Relaxed structures from a DFT study of an adlayer of tmeda on Co/Si-terminated CoSi2(110)

They can include metastable forms and reference structures, such as a clean host or a free molecule. Learned potentials proposed many of the starting structures, and made any amorphous part.

A slab (C6Co30H16N2Si60), relaxed in rev-vdW-DF2 with the first 54 atoms held:
114
Lattice="11.3475 0 0 -3.7825 10.6985 0 0 0 27.5" pbc="T T F"
Co 0 0 6
Si 6.935 0.446 6
Si 9.456 1.337 6
Co 5.043 1.783 6
Si 0.63 2.229 6
Si 3.152 3.12 6
Co -1.261 3.566 6
Si 5.674 4.012 6
Si 8.195 4.904 6
Co 3.783 5.349 6
Si -0.63 5.795 6
Si 1.891 6.687 6
Co -2.522 7.132 6
Si 4.413 7.578 6
Si 6.935 8.47 6
Co 2.522 8.915 6
Si -1.891 9.361 6
Si 0.63 10.253 6
Si 1.261 0.446 7.891
Co 8.195 0.892 7.891
Si 3.783 1.337 7.891
Si 6.304 2.229 7.891
Co 1.891 2.675 7.891
Si 8.826 3.12 7.891
Si 0 4.012 7.891
Co 6.935 4.458 7.891
Si 2.522 4.904 7.891
Si 5.043 5.795 7.891
Co 0.63 6.241 7.891
Si 7.565 6.687 7.891
Si -1.261 7.578 7.891
Co 5.674 8.024 7.891
Si 1.261 8.47 7.891
Si 3.782 9.361 7.891
Co -0.63 9.807 7.891
Si 6.304 10.253 7.891
Co 0 0 9.783
Si 6.935 0.446 9.783
Si 9.456 1.337 9.783
Co 5.043 1.783 9.783
Si 0.63 2.229 9.783
Si 3.152 3.12 9.783
Co -1.261 3.566 9.783
Si 5.674 4.012 9.783
Si 8.195 4.904 9.783
Co 3.783 5.349 9.783
Si -0.63 5.795 9.783
Si 1.891 6.687 9.783
Co -2.522 7.132 9.783
Si 4.413 7.578 9.783
Si 6.935 8.47 9.783
Co 2.522 8.915 9.783
Si -1.891 9.361 9.783
Si 0.63 10.253 9.783
Co 8.201 0.91 11.618
Co 6.954 4.469 11.612
Co 0.603 6.236 11.621
Co 5.697 8.008 11.605
Si 1.258 0.433 11.669
Si 3.782 1.33 11.678
Si 6.304 2.243 11.689
Co 1.872 2.691 11.688
Si 2.52 4.936 11.69
Si 5.044 5.789 11.694
Si 1.282 8.452 11.694
Si 3.796 9.359 11.684
Co -0.635 9.782 11.671
Si 6.301 10.252 11.671
Si 8.863 3.138 11.765
Si -0.062 4.019 11.75
Si 7.619 6.695 11.765
Si -1.308 7.551 11.761
Si 0.535 2.187 13.436
Co 5.059 1.788 13.543
Si 3.244 3.163 13.478
Si 8.088 4.869 13.542
Si -0.554 5.826 13.532
Si 6.884 8.456 13.514
Si -1.937 9.365 13.508
Si 0.695 10.265 13.502
Co 7.544 10.686 13.536
Si 6.979 0.442 13.556
Si 9.398 1.296 13.554
Si 5.716 4.048 13.59
Co 3.783 5.387 13.558
Si 1.849 6.669 13.575
Si 4.497 7.612 13.563
Co 2.552 8.89 13.551
Co 10.057 3.598 13.778
Co -2.505 7.098 13.788
N -1.207 3.602 16.045
H 0.126 1.952 16.127
H 0.915 3.558 16.113
H 8.045 5.172 16.078
H -0.425 5.539 16.052
N 8.826 7.11 16.053
H 6.709 7.174 16.207
H -0.432 7.552 16.184
H 7.509 8.77 16.171
H 9.153 1.762 16.348
H 8.062 3.152 16.259
H -1.516 8.945 16.316
C 0.062 2.983 16.498
C 9.034 2.814 16.639
C -1.19 4.985 16.613
C 8.819 5.728 16.625
C 7.582 7.743 16.552
C -1.387 7.893 16.602
H 0.102 2.97 17.605
H 9.057 2.89 17.744
H -0.829 4.906 17.657
H 8.478 5.809 17.675
H -1.367 7.82 17.707
H 7.591 7.768 17.66

A slab (C6Co30H16N2Si60), relaxed in rev-vdW-DF2 with the first 54 atoms held:
114
Lattice="11.3475 0 0 -3.7825 10.6985 0 0 0 27.5" pbc="T T F"
Co 0 0 6
Si 6.935 0.446 6
Si 9.456 1.337 6
Co 5.043 1.783 6
Si 0.63 2.229 6
Si 3.152 3.12 6
Co -1.261 3.566 6
Si 5.674 4.012 6
Si 8.195 4.904 6
Co 3.783 5.349 6
Si -0.63 5.795 6
Si 1.891 6.687 6
Co -2.522 7.132 6
Si 4.413 7.578 6
Si 6.935 8.47 6
Co 2.522 8.915 6
Si -1.891 9.361 6
Si 0.63 10.253 6
Si 1.261 0.446 7.891
Co 8.195 0.892 7.891
Si 3.783 1.337 7.891
Si 6.304 2.229 7.891
Co 1.891 2.675 7.891
Si 8.826 3.12 7.891
Si 0 4.012 7.891
Co 6.935 4.458 7.891
Si 2.522 4.904 7.891
Si 5.043 5.795 7.891
Co 0.63 6.241 7.891
Si 7.565 6.687 7.891
Si -1.261 7.578 7.891
Co 5.674 8.024 7.891
Si 1.261 8.47 7.891
Si 3.782 9.361 7.891
Co -0.63 9.807 7.891
Si 6.304 10.253 7.891
Co 0 0 9.783
Si 6.935 0.446 9.783
Si 9.456 1.337 9.783
Co 5.043 1.783 9.783
Si 0.63 2.229 9.783
Si 3.152 3.12 9.783
Co -1.261 3.566 9.783
Si 5.674 4.012 9.783
Si 8.195 4.904 9.783
Co 3.783 5.349 9.783
Si -0.63 5.795 9.783
Si 1.891 6.687 9.783
Co -2.522 7.132 9.783
Si 4.413 7.578 9.783
Si 6.935 8.47 9.783
Co 2.522 8.915 9.783
Si -1.891 9.361 9.783
Si 0.63 10.253 9.783
Co 8.202 0.91 11.619
Co 6.955 4.465 11.612
Co 0.602 6.24 11.622
Co 5.696 8.008 11.605
Si 1.259 0.43 11.669
Si 3.783 1.327 11.678
Si 6.304 2.241 11.69
Co 1.873 2.691 11.691
Si -0.059 4.022 11.747
Si 2.519 4.936 11.689
Si 5.046 5.787 11.693
Si 1.282 8.455 11.695
Si 3.795 9.36 11.684
Co -0.636 9.781 11.67
Si 6.3 10.253 11.67
Si 8.866 3.137 11.766
Si 7.617 6.692 11.763
Si -1.311 7.553 11.762
Si 0.528 2.181 13.428
Co 5.061 1.785 13.544
Si 3.252 3.163 13.472
Si 8.091 4.864 13.541
Si -0.557 5.831 13.53
Si 6.885 8.458 13.508
Si -1.934 9.362 13.514
Si 0.688 10.263 13.506
Co 7.543 10.683 13.536
Si 6.981 0.443 13.558
Si 9.396 1.297 13.559
Si 5.718 4.046 13.591
Co 3.785 5.385 13.556
Si 1.854 6.671 13.573
Si 4.49 7.612 13.559
Co 2.551 8.895 13.552
Co 10.067 3.601 13.776
Co 8.833 7.093 13.788
N -1.131 3.626 16.045
H 0.993 3.683 16.048
H -0.434 5.595 16.035
H 0.282 2.041 16.109
H 8.066 5.105 16.061
N 8.763 7.076 16.061
H 6.642 7.039 16.161
H -0.522 7.608 16.244
H 7.367 8.671 16.174
H 8.169 3.085 16.321
H 9.322 1.744 16.373
H -1.669 8.953 16.351
C 0.18 3.074 16.468
C 7.479 7.642 16.538
C -1.169 5.01 16.607
C 8.811 5.691 16.619
C -1.501 7.906 16.638
C 9.165 2.789 16.67
H 0.253 3.079 17.573
H -0.794 4.953 17.648
H 7.459 7.647 17.646
H 8.458 5.746 17.668
H -1.504 7.83 17.744
H 9.219 2.863 17.774

A slab (C12Co30H32N4Si60), relaxed in rev-vdW-DF2 with the first 54 atoms held:
138
Lattice="11.3475 0 0 -3.7825 10.6985 0 0 0 27.5" pbc="T T F"
Co 0 0 6
Si 6.935 0.446 6
Si 9.456 1.337 6
Co 5.043 1.783 6
Si 0.63 2.229 6
Si 3.152 3.12 6
Co -1.261 3.566 6
Si 5.674 4.012 6
Si 8.195 4.904 6
Co 3.783 5.349 6
Si -0.63 5.795 6
Si 1.891 6.687 6
Co -2.522 7.132 6
Si 4.413 7.578 6
Si 6.935 8.47 6
Co 2.522 8.915 6
Si -1.891 9.361 6
Si 0.63 10.253 6
Si 1.261 0.446 7.891
Co 8.195 0.892 7.891
Si 3.783 1.337 7.891
Si 6.304 2.229 7.891
Co 1.891 2.675 7.891
Si 8.826 3.12 7.891
Si 0 4.012 7.891
Co 6.935 4.458 7.891
Si 2.522 4.904 7.891
Si 5.043 5.795 7.891
Co 0.63 6.241 7.891
Si 7.565 6.687 7.891
Si -1.261 7.578 7.891
Co 5.674 8.024 7.891
Si 1.261 8.47 7.891
Si 3.782 9.361 7.891
Co -0.63 9.807 7.891
Si 6.304 10.253 7.891
Co 0 0 9.783
Si 6.935 0.446 9.783
Si 9.456 1.337 9.783
Co 5.043 1.783 9.783
Si 0.63 2.229 9.783
Si 3.152 3.12 9.783
Co -1.261 3.566 9.783
Si 5.674 4.012 9.783
Si 8.195 4.904 9.783
Co 3.783 5.349 9.783
Si -0.63 5.795 9.783
Si 1.891 6.687 9.783
Co -2.522 7.132 9.783
Si 4.413 7.578 9.783
Si 6.935 8.47 9.783
Co 2.522 8.915 9.783
Si -1.891 9.361 9.783
Si 0.63 10.253 9.783
Co 8.195 0.892 11.623
Co 1.873 2.71 11.636
Co 6.928 4.482 11.601
Co 0.63 6.241 11.617
Co 5.68 7.999 11.601
Co -0.613 9.772 11.636
Si 1.27 0.445 11.669
Si 3.773 1.338 11.669
Si 6.297 2.24 11.673
Si 8.844 3.139 11.741
Si 3.764 9.342 11.741
Si 6.311 10.242 11.673
Si -0.068 4.016 11.766
Si 2.559 4.937 11.764
Si 4.99 5.776 11.758
Si 7.619 6.705 11.758
Si -1.298 7.544 11.764
Si 1.329 8.465 11.766
Si 6.951 0.483 13.518
Si 9.44 1.3 13.518
Co 5.034 1.788 13.532
Si 0.629 2.231 13.51
Si 3.133 3.099 13.535
Si 5.708 4.019 13.525
Si 8.072 4.881 13.527
Si 4.537 7.6 13.527
Si 6.9 8.463 13.525
Si -1.873 9.382 13.535
Si 0.632 10.251 13.509
Co -3.773 10.693 13.532
Si -0.532 5.824 13.567
Si 1.793 6.658 13.567
Co 10.018 3.589 13.755
Co 3.763 5.384 13.769
Co -2.502 7.098 13.769
Co 2.59 8.892 13.755
H 7.687 3.323 16.016
H 4.921 9.159 16.018
N 9.817 3.506 16.07
H 7.917 5.267 16.073
H -0.555 5.351 16.107
N 3.752 5.365 16.107
N -2.492 7.117 16.106
H 1.815 7.132 16.107
H 4.69 7.216 16.073
N 2.79 8.977 16.071
H 5.537 0.119 16.183
H -0.494 1.664 16.183
H 8.583 1.821 16.21
H 4.892 3.584 16.204
H 1.646 5.127 16.182
H -0.386 7.356 16.183
H 7.715 8.898 16.204
H 4.024 10.661 16.21
H 0.532 3.106 16.323
H 2.593 3.638 16.344
H 5.839 5.093 16.255
H 6.769 7.389 16.254
H -1.334 8.844 16.344
H 0.728 9.376 16.323
C 8.556 2.874 16.512
C 4.051 9.608 16.514
C -0.433 2.675 16.608
C 4.917 4.608 16.601
C 2.548 4.697 16.632
C -1.289 7.785 16.633
C 7.69 7.874 16.601
C 1.693 9.807 16.608
C -1.371 4.867 16.661
C 8.716 5.74 16.659
C 3.892 6.742 16.659
C 2.632 7.615 16.661
H 8.45 2.936 17.616
H 4.156 9.547 17.617
H -0.503 2.617 17.714
H 4.911 4.576 17.711
H -1.035 4.743 17.711
H 2.501 4.773 17.739
H 8.354 5.831 17.704
H 4.254 6.651 17.704
H -1.242 7.709 17.74
H 2.296 7.739 17.711
H 7.695 7.906 17.711
H 1.763 9.865 17.714

A slab (C12Co30H32N4Si60), relaxed in rev-vdW-DF2 with the first 54 atoms held:
138
Lattice="11.3475 0 0 -3.7825 10.6985 0 0 0 27.5" pbc="T T F"
Co 0 0 6
Si 6.935 0.446 6
Si 9.456 1.337 6
Co 5.043 1.783 6
Si 0.63 2.229 6
Si 3.152 3.12 6
Co -1.261 3.566 6
Si 5.674 4.012 6
Si 8.195 4.904 6
Co 3.783 5.349 6
Si -0.63 5.795 6
Si 1.891 6.687 6
Co -2.522 7.132 6
Si 4.413 7.578 6
Si 6.935 8.47 6
Co 2.522 8.915 6
Si -1.891 9.361 6
Si 0.63 10.253 6
Si 1.261 0.446 7.891
Co 8.195 0.892 7.891
Si 3.783 1.337 7.891
Si 6.304 2.229 7.891
Co 1.891 2.675 7.891
Si 8.826 3.12 7.891
Si 0 4.012 7.891
Co 6.935 4.458 7.891
Si 2.522 4.904 7.891
Si 5.043 5.795 7.891
Co 0.63 6.241 7.891
Si 7.565 6.687 7.891
Si -1.261 7.578 7.891
Co 5.674 8.024 7.891
Si 1.261 8.47 7.891
Si 3.782 9.361 7.891
Co -0.63 9.807 7.891
Si 6.304 10.253 7.891
Co 0 0 9.783
Si 6.935 0.446 9.783
Si 9.456 1.337 9.783
Co 5.043 1.783 9.783
Si 0.63 2.229 9.783
Si 3.152 3.12 9.783
Co -1.261 3.566 9.783
Si 5.674 4.012 9.783
Si 8.195 4.904 9.783
Co 3.783 5.349 9.783
Si -0.63 5.795 9.783
Si 1.891 6.687 9.783
Co -2.522 7.132 9.783
Si 4.413 7.578 9.783
Si 6.935 8.47 9.783
Co 2.522 8.915 9.783
Si -1.891 9.361 9.783
Si 0.63 10.253 9.783
Co 8.184 0.925 11.617
Co 6.948 4.423 11.615
Co 0.617 6.276 11.615
Co -0.619 9.774 11.616
Si 1.276 0.411 11.664
Si 3.817 1.306 11.722
Co 1.891 2.675 11.675
Si -0.034 4.043 11.722
Si 2.504 4.939 11.662
Si 5.061 5.76 11.662
Si 7.598 6.655 11.722
Co 5.674 8.024 11.676
Si 3.748 9.393 11.722
Si 6.288 10.288 11.664
Si 6.245 2.214 11.764
Si 8.887 3.134 11.765
Si -1.322 7.566 11.765
Si 1.32 8.485 11.764
Si 0.535 2.191 13.412
Si 3.249 3.157 13.409
Si 4.315 7.542 13.409
Si 7.03 8.508 13.412
Co 0 0 13.531
Si 7.03 0.503 13.526
Si 8.103 4.844 13.523
Co 3.782 5.349 13.527
Si -0.538 5.855 13.523
Si 0.534 10.196 13.526
Si 9.414 1.315 13.591
Si 5.714 4.037 13.584
Si 1.85 6.663 13.585
Si -1.849 9.384 13.59
Co 5.03 1.722 13.749
Co -1.243 3.631 13.749
Co 8.807 7.068 13.749
Co 2.535 8.978 13.749
H 1.147 4.209 15.826
H 6.417 6.493 15.827
H 2.664 1.239 15.872
H 4.901 9.466 15.866
H 7.024 0.443 16.026
H 0.746 2.478 16.045
H 8.123 4.869 16.023
H -0.56 5.831 16.024
H 6.819 8.223 16.044
H 0.542 10.261 16.026
N 4.734 1.601 16.091
H 3.125 2.959 16.062
N -0.906 3.78 16.095
N 8.47 6.92 16.095
H 4.443 7.746 16.061
N 2.832 9.102 16.092
H 9.911 1.774 16.446
C 3.333 1.936 16.399
C 0.512 3.498 16.375
H 5.332 3.589 16.434
H 2.234 7.114 16.435
C 7.053 7.204 16.375
C 4.235 8.77 16.396
H -2.347 8.925 16.446
H 6.644 2.4 16.533
H 0.924 8.305 16.542
C 4.95 0.237 16.633
H 8.57 2.926 16.595
C -1.161 5.138 16.635
C 8.725 5.562 16.635
H -1.004 7.774 16.589
C 2.616 10.467 16.633
C 5.593 2.58 16.782
C 9.633 2.775 16.807
C -2.067 7.925 16.805
C 1.977 8.123 16.785
H 3.152 1.869 17.494
H 0.714 3.582 17.465
H 6.851 7.121 17.465
H 4.419 8.839 17.49
H 4.552 0.213 17.67
H -0.761 5.178 17.671
H 8.323 5.522 17.67
H 3.014 10.492 17.67
H 5.452 2.521 17.882
H 9.807 2.832 17.902
H -2.237 7.865 17.901
H 2.124 8.18 17.884

A slab (C12Co30H32N4Si60), relaxed in rev-vdW-DF2 with the first 54 atoms held:
138
Lattice="11.3475 0 0 -3.7825 10.6985 0 0 0 27.5" pbc="T T F"
Co 0 0 6
Si 6.935 0.446 6
Si 9.456 1.337 6
Co 5.043 1.783 6
Si 0.63 2.229 6
Si 3.152 3.12 6
Co -1.261 3.566 6
Si 5.674 4.012 6
Si 8.195 4.904 6
Co 3.783 5.349 6
Si -0.63 5.795 6
Si 1.891 6.687 6
Co -2.522 7.132 6
Si 4.413 7.578 6
Si 6.935 8.47 6
Co 2.522 8.915 6
Si -1.891 9.361 6
Si 0.63 10.253 6
Si 1.261 0.446 7.891
Co 8.195 0.892 7.891
Si 3.783 1.337 7.891
Si 6.304 2.229 7.891
Co 1.891 2.675 7.891
Si 8.826 3.12 7.891
Si 0 4.012 7.891
Co 6.935 4.458 7.891
Si 2.522 4.904 7.891
Si 5.043 5.795 7.891
Co 0.63 6.241 7.891
Si 7.565 6.687 7.891
Si -1.261 7.578 7.891
Co 5.674 8.024 7.891
Si 1.261 8.47 7.891
Si 3.782 9.361 7.891
Co -0.63 9.807 7.891
Si 6.304 10.253 7.891
Co 0 0 9.783
Si 6.935 0.446 9.783
Si 9.456 1.337 9.783
Co 5.043 1.783 9.783
Si 0.63 2.229 9.783
Si 3.152 3.12 9.783
Co -1.261 3.566 9.783
Si 5.674 4.012 9.783
Si 8.195 4.904 9.783
Co 3.783 5.349 9.783
Si -0.63 5.795 9.783
Si 1.891 6.687 9.783
Co -2.522 7.132 9.783
Si 4.413 7.578 9.783
Si 6.935 8.47 9.783
Co 2.522 8.915 9.783
Si -1.891 9.361 9.783
Si 0.63 10.253 9.783
Co 8.181 0.927 11.615
Co 6.946 4.424 11.616
Co 0.619 6.274 11.616
Co -0.617 9.772 11.615
Si 1.279 0.411 11.661
Si 3.816 1.306 11.722
Co 1.891 2.675 11.674
Si -0.035 4.043 11.722
Si 2.506 4.939 11.664
Si 5.059 5.759 11.664
Si 7.599 6.655 11.721
Co 5.673 8.024 11.676
Si 3.749 9.393 11.722
Si 6.286 10.288 11.661
Si 6.242 2.216 11.765
Si 8.885 3.136 11.764
Si -1.32 7.563 11.765
Si 1.322 8.482 11.765
Si 0.535 2.194 13.41
Si 3.244 3.158 13.413
Si 4.316 7.539 13.411
Si 7.034 8.507 13.407
Co 0.001 0.001 13.526
Si 7.027 0.507 13.523
Si 8.1 4.846 13.525
Co 3.782 5.348 13.531
Si -0.535 5.852 13.527
Si 0.537 10.192 13.523
Si 9.416 1.313 13.583
Si 5.715 4.034 13.59
Si 1.849 6.664 13.591
Si -1.85 9.385 13.585
Co 5.024 1.718 13.75
Co -1.248 3.628 13.749
Co 8.812 7.07 13.749
Co 2.54 8.981 13.749
H 2.63 1.133 15.82
H 4.93 9.565 15.818
H 1.111 4.106 15.877
H 6.444 6.587 15.865
H 7.002 0.484 16.02
H 3.025 2.864 16.043
H 8.1 4.909 16.023
H -0.546 5.785 16.025
H 4.533 7.834 16.037
H 0.558 10.214 16.022
N 4.681 1.567 16.093
H 0.648 2.386 16.065
N -0.959 3.746 16.091
N 8.513 6.947 16.088
H 6.905 8.306 16.058
N 2.878 9.131 16.09
C 3.262 1.844 16.372
H 9.786 1.76 16.433
C 0.441 3.409 16.402
H 5.203 3.575 16.446
H 2.354 7.124 16.442
C 7.112 7.282 16.394
H -2.234 8.934 16.433
C 4.297 8.852 16.369
H 8.475 2.952 16.528
H -0.923 7.743 16.533
C 4.94 0.21 16.633
H 6.549 2.428 16.594
C -1.174 5.111 16.632
C 8.726 5.582 16.63
H 1.009 8.272 16.589
C 2.62 10.489 16.631
C 5.485 2.575 16.806
C 9.526 2.77 16.779
C -1.975 7.924 16.78
C 2.073 8.124 16.802
H 3.058 1.758 17.461
H 0.619 3.475 17.497
H 6.929 7.216 17.488
H 4.501 8.936 17.458
H 4.541 0.17 17.669
H -0.777 5.135 17.669
H 8.328 5.559 17.667
H 3.022 10.528 17.666
H 5.31 2.516 17.901
H 9.664 2.829 17.88
H -2.117 7.865 17.88
H 2.246 8.183 17.898

A slab (C18Co30H48N6Si60), relaxed in rev-vdW-DF2 with the first 54 atoms held:
162
Lattice="11.3475 0 0 -3.7825 10.6985 0 0 0 27.5" pbc="T T F"
Co 0 0 6
Si 6.935 0.446 6
Si 9.456 1.337 6
Co 5.043 1.783 6
Si 0.63 2.229 6
Si 3.152 3.12 6
Co -1.261 3.566 6
Si 5.674 4.012 6
Si 8.195 4.904 6
Co 3.783 5.349 6
Si -0.63 5.795 6
Si 1.891 6.687 6
Co -2.522 7.132 6
Si 4.413 7.578 6
Si 6.935 8.47 6
Co 2.522 8.915 6
Si -1.891 9.361 6
Si 0.63 10.253 6
Si 1.261 0.446 7.891
Co 8.195 0.892 7.891
Si 3.783 1.337 7.891
Si 6.304 2.229 7.891
Co 1.891 2.675 7.891
Si 8.826 3.12 7.891
Si 0 4.012 7.891
Co 6.935 4.458 7.891
Si 2.522 4.904 7.891
Si 5.043 5.795 7.891
Co 0.63 6.241 7.891
Si 7.565 6.687 7.891
Si -1.261 7.578 7.891
Co 5.674 8.024 7.891
Si 1.261 8.47 7.891
Si 3.782 9.361 7.891
Co -0.63 9.807 7.891
Si 6.304 10.253 7.891
Co 0 0 9.783
Si 6.935 0.446 9.783
Si 9.456 1.337 9.783
Co 5.043 1.783 9.783
Si 0.63 2.229 9.783
Si 3.152 3.12 9.783
Co -1.261 3.566 9.783
Si 5.674 4.012 9.783
Si 8.195 4.904 9.783
Co 3.783 5.349 9.783
Si -0.63 5.795 9.783
Si 1.891 6.687 9.783
Co -2.522 7.132 9.783
Si 4.413 7.578 9.783
Si 6.935 8.47 9.783
Co 2.522 8.915 9.783
Si -1.891 9.361 9.783
Si 0.63 10.253 9.783
Co 1.895 2.7 11.631
Co 6.915 4.495 11.617
Co 0.636 6.234 11.609
Co 5.697 7.976 11.616
Si 1.257 0.474 11.663
Co 8.209 0.898 11.725
Si 3.768 1.327 11.664
Si 6.293 2.261 11.669
Si 8.812 3.148 11.68
Si -0.01 4.016 11.682
Si -1.288 7.522 11.75
Si 1.263 8.452 11.666
Si 3.805 9.335 11.662
Co -0.644 9.777 11.667
Si 6.306 10.219 11.671
Si 2.559 4.934 11.767
Si 4.977 5.765 11.778
Si 7.631 6.697 11.788
Si 6.799 0.396 13.414
Si -1.953 9.32 13.442
Co 5.004 1.803 13.52
Si 0.613 2.232 13.544
Si 3.105 3.11 13.524
Co -1.277 3.619 13.533
Si 5.712 4.018 13.54
Si 4.459 7.595 13.505
Co 2.521 8.869 13.514
Co -3.775 10.674 13.508
Si 9.526 1.381 13.589
Si 8.115 4.851 13.554
Si -0.537 5.816 13.558
Si 1.805 6.671 13.56
Si 6.885 8.453 13.561
Si 0.65 10.248 13.552
Co 3.76 5.357 13.799
Co -2.497 7.104 13.796
H 1.61 5 15.778
H -0.325 7.655 15.878
H 3.981 10.083 15.853
H 7.002 1.644 15.979
H -2.084 9.703 16.005
H 5.7 9.704 16.03
H -0.252 0.995 16.081
H 2.544 1.156 16.054
N 3.655 5.421 16.11
N 9.007 1.048 16.156
H 8.152 2.965 16.223
H -1.238 5.269 16.207
N -2.327 7.089 16.168
H 4.641 7.278 16.212
H 2.874 7.392 16.172
H 5.738 5.147 16.282
H 8.341 5.098 16.321
H 4.26 1.435 16.431
H 4.791 3.653 16.37
H 7.573 8.619 16.442
C 4.892 10.346 16.411
C 7.906 1.94 16.534
H 2.535 3.679 16.476
C 2.376 4.766 16.537
H 6.952 6.962 16.483
N -0.134 10.131 16.518
H 10.412 2.525 16.615
C 9.197 5.705 16.641
C 3.716 6.819 16.586
C -1.123 7.854 16.612
C 3.373 0.844 16.709
C 10.309 1.432 16.728
C 4.817 4.705 16.685
C 7.787 7.602 16.79
C -1.347 9.357 16.75
H 1.276 8.669 17.081
H 1.87 10.343 17.069
C 1.006 9.708 17.314
H 4.724 10.152 17.489
H 7.706 1.903 17.621
H -0.795 7.448 17.592
H 9.272 5.689 17.749
H 3.708 6.86 17.691
H 3.103 1.063 17.768
H 4.817 4.777 17.787
H 1.481 6.241 17.828
H -1.767 9.588 17.761
C 1.77 5.179 17.88
H 7.865 7.594 17.898
H 0.812 4.609 17.975
C 10.614 0.97 18.155
H 6.866 10.567 18.173
H 0.305 1.312 18.395
H 0.808 9.791 18.409
H 9.532 3.381 18.497
H 3.318 3.099 18.561
N 2.604 5.013 19.068
N 9.663 1.392 19.18
C 9.713 2.824 19.426
C 2.832 3.615 19.397
H 1.887 3.073 19.633
H -0.651 3.15 19.837
H 1.936 6.796 19.956
H 8.93 3.104 20.147
C 2.033 5.727 20.2
H 5.979 10.27 20.222
H 3.496 3.544 20.272
C 9.866 0.649 20.414
H 1.025 5.345 20.485
H 10.873 0.826 20.859
H 2.693 5.63 21.074
H 9.11 0.945 21.156

A slab (C18Co30H48N6Si60), relaxed in rev-vdW-DF2 with the first 54 atoms held:
162
Lattice="11.3475 0 0 -3.7825 10.6985 0 0 0 27.5" pbc="T T F"
Co 0 0 6
Si 6.935 0.446 6
Si 9.456 1.337 6
Co 5.043 1.783 6
Si 0.63 2.229 6
Si 3.152 3.12 6
Co -1.261 3.566 6
Si 5.674 4.012 6
Si 8.195 4.904 6
Co 3.783 5.349 6
Si -0.63 5.795 6
Si 1.891 6.687 6
Co -2.522 7.132 6
Si 4.413 7.578 6
Si 6.935 8.47 6
Co 2.522 8.915 6
Si -1.891 9.361 6
Si 0.63 10.253 6
Si 1.261 0.446 7.891
Co 8.195 0.892 7.891
Si 3.783 1.337 7.891
Si 6.304 2.229 7.891
Co 1.891 2.675 7.891
Si 8.826 3.12 7.891
Si 0 4.012 7.891
Co 6.935 4.458 7.891
Si 2.522 4.904 7.891
Si 5.043 5.795 7.891
Co 0.63 6.241 7.891
Si 7.565 6.687 7.891
Si -1.261 7.578 7.891
Co 5.674 8.024 7.891
Si 1.261 8.47 7.891
Si 3.782 9.361 7.891
Co -0.63 9.807 7.891
Si 6.304 10.253 7.891
Co 0 0 9.783
Si 6.935 0.446 9.783
Si 9.456 1.337 9.783
Co 5.043 1.783 9.783
Si 0.63 2.229 9.783
Si 3.152 3.12 9.783
Co -1.261 3.566 9.783
Si 5.674 4.012 9.783
Si 8.195 4.904 9.783
Co 3.783 5.349 9.783
Si -0.63 5.795 9.783
Si 1.891 6.687 9.783
Co -2.522 7.132 9.783
Si 4.413 7.578 9.783
Si 6.935 8.47 9.783
Co 2.522 8.915 9.783
Si -1.891 9.361 9.783
Si 0.63 10.253 9.783
Co 8.198 0.919 11.619
Co 1.874 2.721 11.632
Co 6.935 4.454 11.609
Co 0.645 6.191 11.624
Co 5.672 8.004 11.606
Si 1.246 0.482 11.677
Si 3.764 1.36 11.679
Si 6.295 2.238 11.673
Si 7.559 6.676 11.674
Si -1.248 7.541 11.673
Si 1.262 8.437 11.674
Si 3.792 9.377 11.657
Si 6.293 10.237 11.667
Si 8.857 3.151 11.764
Si -0.072 3.984 11.787
Si 2.595 4.928 11.787
Si 5.014 5.767 11.765
Co -0.619 9.81 11.763
Si -2.077 9.289 13.385
Co 11.29 0.016 13.532
Si 6.91 0.437 13.514
Si 9.386 1.322 13.518
Co 5.031 1.832 13.514
Si 0.653 2.218 13.526
Si 3.119 3.113 13.546
Si -0.61 5.82 13.52
Si 1.853 6.666 13.538
Co 8.798 7.075 13.528
Si 4.472 7.614 13.506
Co 2.553 8.874 13.492
Si 5.746 4.028 13.565
Si 8.099 4.854 13.568
Si 6.877 8.448 13.588
Si 0.72 10.284 13.654
Co 10.059 3.558 13.804
Co 3.823 5.381 13.804
H 2.984 1.178 15.75
H 0.807 8.051 15.767
H -0.947 8.306 15.821
H -1.83 10.455 15.843
H 8.007 1.855 15.891
H 0.558 4.869 15.921
N 0.23 10.063 15.927
H 5.686 6.974 15.979
H 4.683 10.168 15.978
H 0.895 3.133 16.13
N -1.152 3.641 16.139
H 6.161 5.271 16.09
H 3.327 7.582 16.087
N 4.075 5.616 16.157
C 0.011 8.638 16.247
H 2.316 9.96 16.174
C 2.852 0.217 16.282
H 10.473 1.571 16.3
H 2.862 3.914 16.258
H -1.646 5.686 16.285
H 5.416 0.891 16.367
H 8.313 4.593 16.419
H 4.572 3.609 16.497
C 0.252 3.961 16.46
C 5.463 6.023 16.483
H 2.124 6.348 16.532
C 1.467 10.524 16.584
C 9.364 4.725 16.7
C 3.169 6.66 16.664
C 9.899 2.353 16.828
C 3.756 4.298 16.771
C 8.421 1.959 16.909
C 4.96 10.227 17.042
H 6.07 10.181 17.097
H 0.012 8.487 17.34
H -2.706 9.109 17.325
H 7.851 2.754 17.413
N 8.166 0.721 17.646
H 0.371 4.107 17.555
H 5.588 6.134 17.575
H 4.567 9.335 17.557
H 3.362 6.874 17.733
H 1.418 10.361 17.674
C 2.649 0.531 17.762
H 1.794 1.253 17.817
H 9.458 4.752 17.806
H 10.303 2.427 17.861
H 3.528 1.071 18.147
H 6.019 3.562 18.093
C 3.454 4.259 18.272
C -2.635 9.43 18.374
H 3.075 3.233 18.494
H 2.614 4.938 18.492
H -3.498 10.101 18.586
N -1.36 10.083 18.638
H -2.732 8.536 19.009
C 8.437 0.804 19.07
C 5.631 3.642 19.117
N 4.548 4.609 19.175
H 9.519 0.839 19.331
H 5.311 2.623 19.442
H 7.958 1.702 19.49
H 4.228 10.619 19.572
H 6.456 3.967 19.769
C -1.268 10.482 20.033
H 3.504 0.22 20.234
H 1.74 0.538 20.313
C 4.06 4.756 20.537
H 3.284 5.535 20.574
H -1.4 9.604 20.681
H 3.622 3.811 20.937
H 4.885 5.056 21.199
